Relaxed point defects in Tl2In2SiS6 (I4/mcm)

Each is one defect in a periodic cell, named by the atoms that it adds and removes. Nearby atoms may have rearranged, and its site needn't be the most stable one. Unless it was free, the lattice is the bulk crystal's, which may come from another functional.

One S vacancy (In12S35Si6Tl12, charge +2), relaxed in r2SCAN+rVV10:
65
Lattice="3.89 -3.89 9.4008 3.89 -3.89 -9.4008 15.5601 7.78 0" pbc="T T T"
In 11.604 -0.069 -7.816
Tl 3.875 -3.869 -7.4
S 8.927 -2.732 -6.091
S 12.789 -1.299 -6.022
S 10.385 1.12 -6.012
S 18.213 1.196 -5.941
S 14.347 2.685 -5.938
Si 7.729 -3.935 -4.769
Si 11.58 -0.1 -4.712
Si 15.553 3.887 -4.618
S 10.312 -1.364 -3.476
S 6.494 -2.761 -3.448
S 2.693 -1.207 -3.421
S 12.732 1.047 -3.315
S 20.525 1.062 -3.3
S 16.73 2.638 -3.333
S 14.307 5.058 -3.323
Tl 11.511 -4.012 -2.113
Tl 7.659 -0.152 -2.116
Tl 19.39 3.882 -1.893
In 7.678 -3.999 -1.654
In 3.911 0.032 -1.667
Tl 15.41 0.057 -1.707
Tl 11.725 3.736 -1.701
In 11.411 -0.25 -1.607
In 15.535 3.86 -1.556
In 19.386 -0.047 -1.444
S 10.321 -6.444 -0.058
S 9.066 -2.602 -0.137
S 5.224 -1.346 -0.074
S 6.411 2.522 -0.112
S 6.373 -5.301 -0.008
S 16.873 -2.586 0.047
S 12.988 -1.343 0.001
S 10.316 1.309 0.02
S 16.845 5.182 0.046
S 18.069 1.31 0.107
S 14.161 2.499 0.115
S 12.97 6.403 0.089
In 12.36 0.689 1.194
In 7.751 -3.912 1.526
In 3.819 -0.074 1.534
Tl 11.639 -3.939 1.735
Tl 7.716 -0.04 1.74
In 19.495 0.04 1.691
In 15.536 3.88 1.669
Tl 3.917 -3.896 2
Tl 15.767 -0.165 2.023
Tl 11.518 4.1 2.043
S 8.988 -5.093 3.322
S 6.576 -2.685 3.337
S 2.617 -1.266 3.349
S 13.255 1.56 3.26
S 16.766 2.659 3.436
S 20.663 1.219 3.493
Si 7.772 -3.905 4.637
Si 15.507 3.823 4.691
Si 12.725 1.04 5.221
S 9.011 -2.666 5.896
S 5.022 -1.284 5.938
S 13.188 -0.873 5.947
S 10.821 1.523 5.953
S 14.27 2.558 6.043
Tl 19.445 3.831 7.503
In 11.665 -0.014 7.778

One S vacancy (In12S35Si6Tl12, charge -2), relaxed in r2SCAN+rVV10:
65
Lattice="3.89 -3.89 9.4008 3.89 -3.89 -9.4008 15.5601 7.78 0" pbc="T T T"
In 11.646 -0.049 -7.821
Tl 3.832 -3.48 -7.644
S 8.895 -2.738 -5.994
S 12.914 -1.172 -6.018
S 10.469 1.205 -6.028
S 18.208 1.175 -6.014
S 14.295 2.627 -6.016
Si 7.66 -3.958 -4.667
Si 11.684 0.012 -4.721
Si 15.499 3.828 -4.688
S 10.464 -1.224 -3.455
S 2.706 -1.37 -3.375
S 20.597 1.144 -3.411
S 12.852 1.207 -3.363
S 16.736 2.648 -3.398
S 14.326 5.062 -3.386
S 6.599 -2.699 -3.329
Tl 7.691 -0.107 -2.082
Tl 11.583 -3.982 -1.989
Tl 15.542 0.06 -1.907
Tl 11.701 3.882 -1.874
Tl 4.303 -3.95 -1.767
In 3.843 -0.089 -1.617
In 11.606 -0.047 -1.612
In 19.396 -0.03 -1.607
In 15.667 3.984 -1.603
In 8.454 -3.531 -1.507
S 10.36 -6.428 -0.041
S 6.66 -5.013 -0.004
S 16.878 -2.579 -0.004
S 12.938 -1.394 -0.027
S 5.24 -1.312 0.03
S 10.281 1.262 0.012
S 18.069 1.28 0.012
S 6.417 2.519 -0.012
S 14.292 2.623 -0.007
S 16.973 5.303 -0.005
S 12.95 6.397 -0.022
In 8.139 -3.227 1.493
In 11.628 -0.071 1.598
In 19.419 -0.055 1.598
In 3.8 -0.047 1.608
In 15.654 3.997 1.592
Tl 4.231 -3.958 1.825
Tl 15.555 0.025 1.862
Tl 11.729 3.868 1.9
Tl 7.692 -0.102 1.984
Tl 11.561 -3.989 2.076
S 8.97 -5.073 3.326
S 12.882 1.178 3.346
S 2.513 -1.18 3.366
S 10.451 -1.211 3.441
S 20.596 1.146 3.402
S 16.73 2.654 3.375
S 6.434 -2.814 3.49
Si 7.713 -4.005 4.66
Si 11.689 0.011 4.706
Si 15.498 3.828 4.677
S 4.958 -1.354 5.9
S 8.939 -2.775 5.987
S 12.885 -1.204 6.011
S 10.506 1.242 6.003
S 14.297 2.625 6.006
Tl 3.822 -3.553 7.569
In 11.633 -0.024 7.804

One S vacancy (In12S35Si6Tl12, charge +1, atomic moments summing to 0.6 μB), relaxed in r2SCAN+rVV10:
65
Lattice="3.89 -3.89 9.4008 3.89 -3.89 -9.4008 15.5601 7.78 0" pbc="T T T"
S 16.893 2.535 -9.272
In 11.613 -0.057 -7.811
Tl 19.41 3.889 -7.402
S 8.901 -2.757 -6.128
S 12.796 -1.307 -6.033
S 10.382 1.128 -6.019
S 18.206 1.178 -5.912
S 14.357 2.693 -5.902
Si 7.72 -3.946 -4.783
Si 11.577 -0.107 -4.732
Si 15.574 3.904 -4.597
S 6.498 -2.762 -3.463
S 10.293 -1.387 -3.543
S 2.709 -1.188 -3.416
S 12.728 1.038 -3.343
S 20.55 1.088 -3.296
S 16.766 2.667 -3.321
S 14.343 5.091 -3.309
Tl 11.549 -3.965 -2.099
Tl 7.702 -0.115 -2.105
Tl 19.401 3.891 -1.895
In 7.685 -3.995 -1.67
In 11.386 -0.275 -1.665
Tl 15.391 0.044 -1.678
In 3.942 0.065 -1.677
Tl 11.719 3.724 -1.667
In 15.566 3.885 -1.53
In 19.406 -0.019 -1.415
S 12.94 -1.463 -0.155
S 10.163 1.27 -0.172
S 10.326 -6.436 -0.071
S 9.062 -2.607 -0.144
S 5.233 -1.34 -0.091
S 6.397 2.518 -0.082
S 6.374 -5.298 -0.025
S 16.886 -2.579 0.068
S 14.191 2.526 0.098
S 16.885 5.218 0.096
S 18.091 1.344 0.155
In 12.281 0.654 1.123
In 7.745 -3.916 1.517
In 3.784 -0.114 1.513
Tl 11.66 -3.925 1.694
Tl 7.723 -0.02 1.695
In 19.484 0.025 1.719
In 15.541 3.882 1.685
Tl 15.701 -0.122 2.036
Tl 19.448 3.857 1.996
Tl 11.558 4.03 2.068
S 8.985 -5.092 3.312
S 6.573 -2.686 3.325
S 2.599 -1.286 3.349
S 13.224 1.502 3.32
S 20.676 1.229 3.498
S 16.751 2.649 3.467
Si 7.778 -3.895 4.626
Si 15.501 3.815 4.739
Si 12.749 1.046 5.267
S 9.022 -2.648 5.87
S 5.024 -1.281 5.925
S 13.198 -0.877 6.01
S 10.83 1.515 6.003
S 14.288 2.586 6.139
Tl 19.449 3.841 7.506
In 11.669 -0.021 7.813

One S vacancy (In12S35Si6Tl12, charge -1, atomic moments summing to 0.6 μB), loosely relaxed in r2SCAN+rVV10:
65
Lattice="3.89 -3.89 9.4008 3.89 -3.89 -9.4008 15.5601 7.78 0" pbc="T T T"
In 11.667 -0.011 -7.823
Tl 3.843 -3.619 -7.577
S 8.953 -2.711 -6.013
S 12.871 -1.215 -6.023
S 10.46 1.194 -6.016
S 18.22 1.189 -6.012
S 14.315 2.646 -6.022
Si 7.743 -3.917 -4.661
Si 11.66 -0.02 -4.713
Si 15.521 3.846 -4.698
S 2.707 -1.286 -3.42
S 10.444 -1.233 -3.419
S 12.857 1.181 -3.386
S 20.62 1.163 -3.404
S 16.753 2.664 -3.401
S 6.629 -2.685 -3.323
Tl 11.607 -3.976 -1.997
Tl 7.712 -0.017 -2.042
Tl 15.551 0.055 -1.923
Tl 11.714 3.885 -1.897
Tl 4.156 -3.942 -1.833
In 3.852 -0.065 -1.616
In 11.631 -0.033 -1.604
In 19.414 -0.017 -1.601
In 15.646 3.959 -1.601
In 8.203 -3.647 -1.447
S 10.346 -6.448 -0.02
S 6.508 -5.164 -0.004
S 16.902 -2.553 -0.007
S 12.948 -1.397 -0.019
S 5.224 -1.327 0.013
S 10.28 1.269 0.007
S 18.079 1.303 0.011
S 6.43 2.536 -0.009
S 14.272 2.603 -0.009
S 16.962 5.294 -0.007
S 12.975 6.403 -0.023
In 8.023 -3.471 1.442
In 3.827 -0.043 1.608
In 11.644 -0.049 1.592
In 19.439 -0.037 1.588
In 15.625 3.976 1.586
Tl 4.102 -3.942 1.861
Tl 15.562 0.044 1.885
Tl 11.723 3.876 1.913
Tl 11.651 -3.966 2.037
Tl 7.701 -0.069 1.99
S 8.986 -5.043 3.319
S 6.511 -2.721 3.428
S 2.603 -1.182 3.414
S 10.441 -1.232 3.407
S 12.856 1.182 3.371
S 20.615 1.17 3.391
S 16.74 2.669 3.375
Si 7.754 -3.928 4.656
Si 11.654 -0.013 4.699
Si 15.516 3.849 4.684
S 8.964 -2.719 6.005
S 5.058 -1.272 5.968
S 12.868 -1.213 6.002
S 10.458 1.198 6.008
S 18.227 1.18 6.009
S 14.316 2.643 6.008
Tl 3.839 -3.679 7.531
In 11.663 -0.004 7.808

One Si vacancy (In12S36Si5Tl12, charge -4), loosely relaxed in r2SCAN+rVV10:
65
Lattice="3.89 -3.89 9.4008 3.89 -3.89 -9.4008 15.5601 7.78 0" pbc="T T T"
In 11.645 -0.025 -7.773
Tl 4.043 -3.638 -7.538
S 5.34 -1.448 -6.294
S 8.966 -2.693 -6.071
S 12.953 -1.128 -5.987
S 18.164 1.132 -5.972
S 10.54 1.28 -5.98
S 14.348 2.686 -6.036
Si 7.771 -3.886 -4.727
Si 11.742 0.069 -4.686
Si 15.539 3.875 -4.696
S 8.957 -5.074 -3.384
S 6.587 -2.704 -3.367
S 10.515 -1.161 -3.438
S 20.605 1.156 -3.431
S 16.715 2.641 -3.391
S 14.311 5.048 -3.381
S 12.922 1.252 -3.333
S 2.39 -1.511 -3.102
In 3.892 -0.011 -2.007
Tl 11.73 -4.098 -1.923
Tl 3.835 -3.709 -1.897
Tl 7.586 0.06 -1.911
Tl 15.557 0.017 -1.844
Tl 11.673 3.89 -1.846
In 11.644 -0.014 -1.591
In 19.457 0.023 -1.586
In 15.672 3.999 -1.593
In 7.781 -3.89 -1.5
S 5.196 -1.315 -0.181
S 16.862 -2.591 -0.021
S 13.058 -1.277 -0.012
S 18.063 1.28 0.015
S 10.395 1.387 0.011
S 14.272 2.604 -0.029
S 12.947 6.398 -0.007
S 6.441 -5.227 0.088
S 9.117 -2.552 0.086
S 6.435 2.538 0.073
S 16.917 5.25 0.097
In 3.888 -0.003 1.457
In 11.63 -0.053 1.598
In 19.507 0.049 1.602
In 15.581 3.921 1.635
Tl 11.416 -4.051 1.847
In 7.781 -3.886 1.892
Tl 4.153 -3.723 1.878
Tl 7.612 -0.266 1.868
Tl 15.562 -0.005 1.892
Tl 11.679 3.894 1.889
S 6.348 -2.459 3.151
S 2.686 -1.191 3.33
S 10.47 -1.199 3.428
S 12.88 1.215 3.362
S 20.651 1.207 3.434
S 16.684 2.611 3.42
Si 11.69 0.021 4.7
Si 15.485 3.818 4.722
S 12.925 -1.154 6.005
S 10.518 1.249 6.017
S 14.302 2.636 6.074
S 9.274 -2.409 6.282
Tl 4.081 -3.938 7.49
In 11.591 -0.088 7.806
S 6.474 -2.593 9.213

One Si vacancy (In12S36Si5Tl12, charge -3, atomic moments summing to 0.7 μB), loosely relaxed in r2SCAN+rVV10:
65
Lattice="3.89 -3.89 9.4008 3.89 -3.89 -9.4008 15.5601 7.78 0" pbc="T T T"
In 11.653 -0.011 -7.772
Tl 4.04 -3.642 -7.519
S 5.331 -1.445 -6.288
S 8.967 -2.691 -6.07
S 12.933 -1.146 -5.986
S 18.179 1.152 -5.974
S 10.523 1.265 -5.978
S 14.357 2.697 -6.028
Si 7.77 -3.885 -4.732
Si 11.727 0.055 -4.682
Si 15.552 3.888 -4.693
S 8.957 -5.073 -3.389
S 6.579 -2.698 -3.378
S 10.498 -1.177 -3.43
S 20.616 1.174 -3.422
S 16.733 2.656 -3.389
S 14.331 5.067 -3.376
S 12.912 1.24 -3.335
S 2.42 -1.49 -3.131
Tl 11.735 -4.1 -1.955
Tl 3.837 -3.703 -1.957
In 3.896 -0.014 -1.97
Tl 7.585 0.057 -1.968
Tl 15.555 0.015 -1.854
Tl 11.674 3.889 -1.854
In 11.64 -0.021 -1.591
In 19.459 0.024 -1.587
In 15.655 3.976 -1.585
In 7.775 -3.885 -1.516
S 5.203 -1.32 -0.158
S 16.87 -2.579 -0.015
S 13.031 -1.303 -0.009
S 10.356 1.349 0.014
S 18.098 1.319 0.017
S 14.261 2.596 -0.022
S 12.975 6.422 -0.005
S 6.43 -5.213 0.081
S 9.1 -2.541 0.08
S 6.445 2.525 0.077
S 16.93 5.24 0.095
In 3.884 -0.001 1.469
In 11.632 -0.054 1.603
In 19.508 0.048 1.604
In 15.57 3.915 1.635
Tl 11.423 -4.05 1.871
In 7.783 -3.892 1.872
Tl 4.149 -3.726 1.901
Tl 7.611 -0.261 1.891
Tl 15.564 0.002 1.911
Tl 11.675 3.894 1.907
S 6.359 -2.468 3.167
S 2.683 -1.194 3.331
S 10.456 -1.21 3.423
S 12.869 1.207 3.372
S 20.664 1.219 3.427
S 16.704 2.632 3.42
Si 11.676 0.009 4.704
Si 15.498 3.835 4.722
S 12.91 -1.171 6.008
S 10.499 1.229 6.025
S 14.313 2.647 6.068
S 9.255 -2.438 6.254
Tl 4.085 -3.943 7.454
In 11.612 -0.074 7.816
S 6.476 -2.592 9.227

One Tl vacancy (In12S36Si6Tl11, charge -1), relaxed in r2SCAN+rVV10:
65
Lattice="3.89 -3.89 9.4008 3.89 -3.89 -9.4008 15.5601 7.78 0" pbc="T T T"
In 11.669 0.004 -7.828
S 8.97 -2.705 -6.059
S 14.37 2.702 -6.062
S 5.131 -1.23 -5.999
S 12.864 -1.216 -6.034
S 10.478 1.215 -6.022
S 18.215 1.23 -5.989
Si 7.795 -3.916 -4.722
Si 11.674 -0.003 -4.723
Si 15.545 3.914 -4.725
S 6.605 -2.68 -3.409
S 2.717 -1.171 -3.384
S 10.459 -1.202 -3.411
S 12.892 1.197 -3.413
S 20.638 1.166 -3.386
S 16.738 2.675 -3.421
Tl 3.89 -3.89 -2.04
Tl 11.645 -3.879 -1.902
Tl 7.776 -0.001 -1.931
Tl 15.574 0.011 -1.94
Tl 11.693 3.882 -1.91
In 7.774 -3.892 -1.604
In 11.667 0.009 -1.615
In 19.43 -0.04 -1.602
In 3.912 0.055 -1.603
In 15.577 3.886 -1.604
S 10.339 -6.389 -0.014
S 6.396 -5.237 -0.042
S 9.11 -2.583 0.024
S 16.905 -2.547 -0.024
S 5.199 -1.317 -0.001
S 13.017 -1.335 -0.037
S 10.33 1.334 -0.013
S 18.15 1.314 0.021
S 6.44 2.546 -0.023
S 14.238 2.583 0.025
S 16.953 5.24 -0.047
S 13.013 6.386 -0.04
In 7.783 -4.02 1.592
In 3.767 -0.035 1.591
In 11.679 -0.009 1.569
In 19.591 0.013 1.59
In 15.561 4.031 1.589
Tl 7.716 -0.07 1.89
Tl 15.632 0.063 1.881
Tl 3.901 -3.894 1.96
Tl 11.644 -3.919 1.962
Tl 11.713 3.909 1.952
S 6.612 -2.712 3.371
S 2.664 -1.236 3.418
S 10.458 -1.199 3.366
S 12.883 1.2 3.365
S 20.677 1.234 3.417
S 16.736 2.716 3.357
Si 7.831 -3.89 4.692
Si 11.671 0.001 4.675
Si 15.521 3.888 4.689
S 9.026 -2.65 5.997
S 5.117 -1.197 6.005
S 12.872 -1.211 5.981
S 10.476 1.209 5.992
S 18.228 1.192 6.013
S 14.332 2.645 5.997
Tl 3.899 -3.885 7.847
In 11.676 -0.003 7.788

One In vacancy (In11S36Si6Tl12, charge -3), loosely relaxed in r2SCAN+rVV10:
65
Lattice="3.89 -3.89 9.4008 3.89 -3.89 -9.4008 15.5601 7.78 0" pbc="T T T"
In 11.569 -0.089 -7.821
Tl 3.904 -3.365 -7.533
S 5.152 -1.251 -5.974
S 12.89 -1.185 -6.039
S 10.481 1.224 -6.026
S 18.232 1.202 -6.024
S 14.32 2.653 -6.046
S 8.971 -2.689 -5.926
Si 11.709 0.036 -4.732
Si 15.51 3.842 -4.707
Si 7.77 -3.879 -4.58
S 10.488 -1.187 -3.452
S 2.7 -1.219 -3.437
S 12.887 1.211 -3.368
S 20.639 1.189 -3.447
S 16.722 2.646 -3.41
S 8.953 -5.062 -3.23
S 6.59 -2.701 -3.212
Tl 3.995 -3.892 -1.884
Tl 11.553 -3.892 -1.899
Tl 7.787 -0.106 -1.884
Tl 15.562 0.01 -1.875
Tl 11.67 3.89 -1.876
In 3.892 0.001 -1.669
In 11.611 -0.048 -1.603
In 19.496 0.06 -1.601
In 15.618 3.945 -1.605
In 7.781 -3.88 -1.267
S 6.259 -5.418 -0.162
S 9.317 -2.362 -0.161
S 10.366 -6.475 -0.002
S 16.848 -2.602 0.008
S 5.205 -1.313 -0.013
S 13.064 -1.282 -0.026
S 18.065 1.29 0.001
S 10.387 1.389 -0.001
S 6.388 2.497 -0.046
S 14.282 2.616 0.012
S 16.96 5.297 -0.047
S 12.96 6.391 -0.025
In 11.688 0 1.576
In 19.456 -0.01 1.576
In 15.657 4.01 1.582
In 3.895 -0.005 1.667
Tl 4.421 -3.878 1.875
Tl 11.161 -3.899 1.863
Tl 7.774 -0.529 1.874
Tl 15.57 0.004 1.902
Tl 11.681 3.891 1.901
S 6.558 -2.663 3.432
S 10.513 -1.16 3.406
S 12.914 1.245 3.355
S 20.615 1.166 3.408
S 16.752 2.684 3.362
S 2.688 -1.191 3.476
Si 7.8 -3.902 4.562
Si 11.725 0.055 4.695
Si 15.527 3.86 4.67
S 9.003 -2.694 5.968
S 12.924 -1.156 5.991
S 10.518 1.25 5.999
S 18.206 1.161 5.998
S 14.352 2.679 6.03
Tl 3.892 -3.769 7.505
In 11.625 -0.051 7.796

One In vacancy (In11S36Si6Tl12, charge -2, atomic moments summing to 0.7 μB), loosely relaxed in r2SCAN+rVV10:
65
Lattice="3.89 -3.89 9.4008 3.89 -3.89 -9.4008 15.5601 7.78 0" pbc="T T T"
In 11.574 -0.084 -7.824
Tl 3.884 -3.322 -7.549
S 5.155 -1.255 -5.959
S 12.875 -1.204 -6.04
S 10.463 1.208 -6.027
S 18.248 1.223 -6.027
S 14.33 2.662 -6.038
S 8.968 -2.684 -5.923
Si 11.7 0.027 -4.737
Si 15.526 3.856 -4.707
Si 7.769 -3.879 -4.585
S 2.708 -1.222 -3.429
S 10.484 -1.189 -3.434
S 12.886 1.21 -3.382
S 20.643 1.194 -3.433
S 16.743 2.663 -3.413
S 8.951 -5.06 -3.226
S 6.592 -2.701 -3.208
Tl 3.995 -3.909 -1.919
Tl 11.562 -3.865 -1.932
Tl 7.802 -0.102 -1.918
Tl 15.564 0.009 -1.879
Tl 11.67 3.892 -1.88
In 3.895 -0.003 -1.637
In 11.632 -0.025 -1.603
In 19.477 0.042 -1.606
In 15.614 3.936 -1.604
In 7.779 -3.882 -1.275
S 6.269 -5.404 -0.12
S 9.297 -2.372 -0.119
S 16.962 5.296 -0.052
S 10.359 -6.467 0.012
S 16.855 -2.595 0.008
S 5.215 -1.322 0.008
S 13.043 -1.308 -0.024
S 18.087 1.314 -0.001
S 10.359 1.37 0
S 6.386 2.495 -0.048
S 14.278 2.612 0.011
S 12.983 6.413 -0.026
In 11.692 0.007 1.572
In 19.449 -0.016 1.572
In 15.655 4.005 1.579
In 3.896 -0.006 1.676
Tl 11.117 -3.88 1.845
Tl 4.45 -3.901 1.863
Tl 7.793 -0.557 1.865
Tl 15.568 0.005 1.917
Tl 11.681 3.892 1.917
S 6.564 -2.671 3.448
S 10.498 -1.174 3.391
S 12.903 1.236 3.363
S 20.629 1.18 3.39
S 16.772 2.698 3.36
S 2.683 -1.188 3.477
Si 7.803 -3.908 4.594
Si 11.71 0.041 4.695
Si 15.538 3.871 4.662
S 9.004 -2.703 5.974
S 12.904 -1.175 5.989
S 10.499 1.231 5.998
S 18.226 1.178 5.995
S 14.355 2.681 6.013
Tl 3.867 -3.778 7.473
In 11.632 -0.045 7.802

One interstitial S atom (In12S37Si6Tl12, charge -2), relaxed in r2SCAN+rVV10:
67
Lattice="3.89 -3.89 9.4008 3.89 -3.89 -9.4008 15.5601 7.78 0" pbc="T T T"
In 11.516 0.05 -7.773
Tl 19.433 3.455 -7.743
S 9.032 -2.671 -6.114
S 12.717 -1.207 -6
S 14.393 2.778 -5.996
S 10.277 1.148 -5.942
Si 7.778 -3.853 -4.843
Si 15.721 3.999 -4.795
Si 11.501 -0.061 -4.647
S 6.561 -2.643 -3.539
S 2.649 -1.181 -3.518
S 20.683 1.44 -3.519
S 16.878 2.772 -3.502
S 12.712 1.108 -3.356
S 10.29 -1.277 -3.345
Tl 7.701 0.065 -2.029
Tl 11.524 -3.971 -1.868
Tl 3.801 -3.803 -1.932
In 7.714 -3.846 -1.726
In 3.873 0.013 -1.73
In 19.572 0.204 -1.678
In 15.592 3.968 -1.704
Tl 11.433 3.959 -1.61
In 11.554 -0.124 -1.526
Tl 15.437 0.034 -1.263
S 13.894 2.764 -0.491
S 6.416 -5.258 -0.169
S 12.878 -1.666 -0.168
S 5.255 -1.315 -0.169
S 9.061 -2.573 -0.097
S 18.178 1.462 -0.082
S 16.766 -2.587 0.007
S 6.357 2.48 0.05
S 10.637 1.306 0.234
S 16.867 4.877 0.158
In 7.733 -3.973 1.474
In 3.983 0.023 1.469
In 19.367 0.012 1.504
In 15.43 3.041 1.51
In 12.508 0.169 1.642
S 15.037 0.48 1.621
Tl 3.87 -3.866 1.825
Tl 8.135 -0.004 1.761
Tl 11.599 -3.851 1.866
Tl 11.511 3.917 2.141
S 10.715 -1.145 3.131
S 14.402 4.81 3.138
S 2.724 -1.184 3.24
S 20.771 1.212 3.185
S 8.928 -5.175 3.263
S 6.622 -2.665 3.269
S 17.066 2.813 3.462
S 12.545 1.6 3.77
Tl 15.572 0.126 4.41
Si 7.786 -3.911 4.558
Si 15.692 3.963 4.608
Si 11.448 0.069 4.714
S 9.008 -2.71 5.861
S 5.054 -1.181 5.887
S 18.452 1.382 5.894
S 12.675 -1.132 6.037
S 10.067 1.043 6.031
S 14.505 2.832 5.999
Tl 3.889 -3.78 7.285
In 11.425 0.064 7.832
S 6.393 -2.641 9.306
S 16.856 2.599 9.302

One interstitial S atom (In12S37Si6Tl12, charge -1, atomic moments summing to 0.7 μB), relaxed in r2SCAN+rVV10:
67
Lattice="3.89 -3.89 9.4008 3.89 -3.89 -9.4008 15.5601 7.78 0" pbc="T T T"
In 11.591 0.053 -7.804
Tl 19.41 3.639 -7.664
S 9.022 -2.683 -6.112
S 12.781 -1.181 -6.011
S 10.343 1.19 -6.006
S 14.307 2.71 -6.025
Si 7.779 -3.867 -4.825
Si 15.623 3.884 -4.763
Si 11.554 -0.015 -4.686
S 6.57 -2.652 -3.514
S 2.653 -1.2 -3.504
S 16.791 2.626 -3.49
S 10.335 -1.241 -3.404
S 12.753 1.162 -3.372
S 20.69 1.43 -3.434
Tl 3.825 -3.813 -1.966
Tl 7.732 0.033 -1.998
Tl 11.544 -3.963 -1.908
In 7.737 -3.875 -1.713
In 3.881 0.003 -1.717
In 15.598 3.836 -1.674
In 11.54 -0.084 -1.568
Tl 15.526 -0.074 -1.576
In 19.597 0.15 -1.617
Tl 11.494 3.914 -1.627
S 13.867 2.702 -0.327
S 12.905 -1.569 -0.164
S 6.432 -5.271 -0.14
S 9.073 -2.554 -0.103
S 5.255 -1.332 -0.147
S 18.157 1.422 -0.082
S 16.815 -2.558 -0.042
S 6.395 2.495 0.049
S 12.976 6.443 -0.029
S 16.84 4.95 0.102
S 10.54 1.334 0.162
S 14.997 0.757 1.365
In 7.745 -3.938 1.477
In 3.962 0.013 1.475
In 19.326 -0.014 1.528
In 12.359 0.169 1.598
In 15.525 3.303 1.596
Tl 3.922 -3.853 1.822
Tl 8.033 0.001 1.811
Tl 11.591 -3.863 1.873
Tl 11.548 3.946 2.127
S 10.644 -1.156 3.159
S 14.402 4.904 3.236
S 8.919 -5.167 3.27
S 6.607 -2.664 3.282
S 2.703 -1.18 3.256
S 20.68 1.154 3.271
S 17.077 2.863 3.534
S 12.585 1.534 3.707
Tl 15.506 0.165 4.266
Si 7.774 -3.909 4.574
Si 11.459 0.038 4.708
Si 15.682 3.997 4.684
S 9.001 -2.711 5.875
S 5.066 -1.205 5.894
S 12.719 -1.159 6.004
S 10.151 1.079 6.048
S 18.328 1.207 5.97
S 14.492 2.815 6.034
Tl 3.904 -3.875 7.311
In 11.49 0.005 7.814
S 6.396 -2.626 9.301

One interstitial Si atom (In12S36Si7Tl12, charge +4), loosely relaxed in r2SCAN+rVV10:
67
Lattice="3.89 -3.89 9.4008 3.89 -3.89 -9.4008 15.5601 7.78 0" pbc="T T T"
In 11.686 0.004 -7.962
Tl 19.425 3.831 -7.31
S 12.839 -1.26 -6.155
S 10.497 1.191 -6.128
S 9.003 -2.74 -6.04
S 5.141 -1.236 -5.95
S 14.374 2.761 -6.03
S 18.207 1.169 -5.928
Si 11.703 -0.009 -4.839
Si 7.811 -3.937 -4.676
Si 15.584 3.934 -4.713
S 12.957 1.206 -3.539
S 6.644 -2.632 -3.41
S 10.5 -1.182 -3.444
S 16.789 2.705 -3.402
S 2.716 -1.197 -3.317
S 20.656 1.181 -3.338
Tl 11.775 -3.953 -2.185
Tl 7.758 0.089 -2.153
Tl 11.711 4.011 -2.088
Tl 15.684 0.026 -2.038
Tl 3.984 -3.895 -1.918
In 11.794 0.022 -1.78
In 15.867 4.187 -1.716
In 7.716 -3.905 -1.623
In 3.932 0.02 -1.528
In 19.43 -0.011 -1.545
S 6.51 2.576 -0.213
S 16.931 -2.523 -0.124
S 10.318 -6.452 0.039
S 6.462 -5.195 0.018
S 9.337 -2.771 0.032
S 18.121 1.391 0.022
S 13.038 6.455 0.028
S 5.252 -1.35 0.074
S 14.047 2.395 0.108
S 10.684 1.472 0.163
S 16.843 5.157 0.204
S 12.87 -0.983 0.287
Si 12.69 1.042 1.027
In 10.155 -0.778 1.17
In 3.748 -0.105 1.612
In 19.545 0.116 1.587
In 7.786 -3.973 1.676
In 15.462 3.78 1.707
Tl 11.786 -4.095 1.952
Tl 15.818 -0.106 1.98
Tl 7.338 0.043 2.033
Tl 11.575 4.209 2.038
Tl 19.445 3.884 2.062
S 12.884 1.291 3.128
S 6.639 -2.68 3.442
S 20.708 1.268 3.439
S 10.508 -1.413 3.451
S 2.663 -1.259 3.486
S 16.736 2.623 3.459
Si 11.7 0.001 4.501
Si 7.825 -3.916 4.76
Si 15.559 3.866 4.768
S 12.99 -1.123 5.78
S 10.572 1.29 5.777
S 5.139 -1.208 6.046
S 18.265 1.246 6.023
S 9.05 -2.702 6.064
S 14.329 2.649 6.05
Tl 3.894 -3.795 7.56
In 11.755 0.061 7.606

One interstitial Tl atom (In12S36Si6Tl13, charge +3), loosely relaxed in r2SCAN+rVV10:
67
Lattice="3.89 -3.89 9.4008 3.89 -3.89 -9.4008 15.5601 7.78 0" pbc="T T T"
In 11.547 0.018 -7.799
Tl 3.896 -3.85 -7.487
S 8.965 -2.683 -6.017
S 5.028 -1.231 -6.014
S 12.835 -1.162 -6.046
S 18.182 1.19 -6.036
S 14.236 2.674 -6.005
S 10.442 1.282 -5.939
Si 7.745 -3.879 -4.705
Si 11.673 0.007 -4.694
Si 15.462 3.902 -4.706
S 16.693 2.631 -3.454
S 6.568 -2.65 -3.385
S 2.633 -1.204 -3.382
S 10.449 -1.16 -3.398
S 12.9 1.233 -3.39
S 20.591 1.192 -3.413
Tl 15.514 0.034 -2.924
Tl 11.536 -3.969 -1.975
Tl 3.966 -3.802 -1.985
Tl 7.697 -0.016 -1.92
Tl 11.624 3.919 -1.851
In 7.756 -3.88 -1.586
In 3.856 0.004 -1.59
In 11.604 0.043 -1.593
In 19.43 0.02 -1.592
In 15.589 3.905 -1.597
S 10.292 -6.428 0.007
S 6.368 -5.219 -0.01
S 9.128 -2.552 0.01
S 16.843 -2.506 0.015
S 5.199 -1.351 -0.008
S 12.997 -1.3 -0.011
Tl 15.517 0.023 -0.014
S 18.042 1.33 0.026
S 10.328 1.398 0.017
S 14.192 2.546 -0.001
S 6.344 2.609 -0.008
S 16.915 5.196 0.004
S 12.928 6.397 -0.018
In 7.737 -3.887 1.586
In 3.862 -0.004 1.589
In 11.608 0.012 1.6
In 19.43 -0.037 1.6
In 15.577 3.906 1.602
Tl 7.692 -0.042 1.926
Tl 11.624 3.883 1.858
Tl 11.52 -3.972 1.991
Tl 3.954 -3.815 1.971
Tl 15.515 0.005 2.906
S 6.559 -2.666 3.402
S 2.631 -1.19 3.39
S 10.447 -1.16 3.418
S 12.898 1.235 3.38
S 20.583 1.175 3.403
S 16.682 2.63 3.446
Si 7.744 -3.893 4.711
Si 11.678 0.023 4.697
Si 15.465 3.908 4.704
S 8.971 -2.692 6.012
S 5.043 -1.219 6.002
S 12.853 -1.145 6.04
S 18.191 1.184 6.045
S 10.465 1.303 5.961
S 14.238 2.702 6.023
Tl 3.905 -3.832 7.468
In 11.573 0.027 7.807
